Crystal record: Sr3In3SnGe2H3 (R3)

This crystal was modelled from SrInGeH (P3m1; itself a constructed crystal) by replacing 33.3% of the Ge by Sn in an ordered pattern.

How was it computed?
The geometry is from r2SCAN (VASP, 520 eV cutoff) under symmetry constraints. Single-point runs followed with the hybrid HSE06 (VASP). Values from PBEsol (GPAW) follow a separate relaxation.

Computing times, on virtual CPUs of a shared Intel Xeon server
Method | k-points | One run
r2SCAN (VASP) | 4×4×4 | not given
r2SCAN (GPAW) | 4×4×4 | 6.9 min on 2 CPUs
PBEsol (GPAW) | 4×4×4 | 2.3 min on 2 CPUs
rSCAN (GPAW) | 4×4×4 | 6.1 min on 2 CPUs
SCAN+rVV10 (VASP) | 4×4×4 | not given
HSE06 (VASP) | 2×2×2 | not given
One run is the wall time to compute the 12-atom cell from scratch, at fixed geometry with those k-points, plus any analysis of its bands, orbitals and charges, which differs between methods.

What does the calculation predict?
Property | r2SCAN | HSE06 | PBEsol
Band gap (eV) | 0.76 | 0.92 | 0.49
Formation energy (eV/atom) | −0.496 | n/a | −0.427
Volume per atom (Å³) | 22.90 | n/a | 21.95
Bulk modulus (GPa) | 44 | n/a | 44
Harmonic-mean electron mass (m_e) | 0.259 | n/a | 0.244
Harmonic-mean hole mass (m_e) | 0.13 | n/a | 0.32

In r2SCAN the gap is indirect; the valence edge is mainly Ge p, In p and Sn p; the conduction edge is mainly In p and Sr d. The hybrid M08-HX in the program VASP has no result, as it failed a test of convergence.

What is known of its stability?
At 0 K, PBEsol finds no imaginary vibration at the zone centre.

Where are the atoms?
The crystal is trigonal (R3). Its primitive cell in extended XYZ format, in Å:
12
Lattice="2.2554 3.9064 -5.199 2.2554 -3.9064 -5.199 -4.5107 0 -5.199" pbc="T T T"
H -2.358 -1.258 -9.93
H 2.345 -1.235 -9.93
H 0.013 2.493 -9.93
Sn 0 -2.604 -7.36
Ge -2.255 1.302 -7.248
Ge 2.255 1.302 -7.184
Sr -4.435 0.008 -5.161
Sr -0.045 0.061 -5.161
Sr -0.031 -0.069 -10.36
In -2.376 -1.25 -8.001
In 2.36 -1.224 -8.001
In 0.015 2.474 -8.001

Sr has 3 H at 2.60 to 2.68 Å.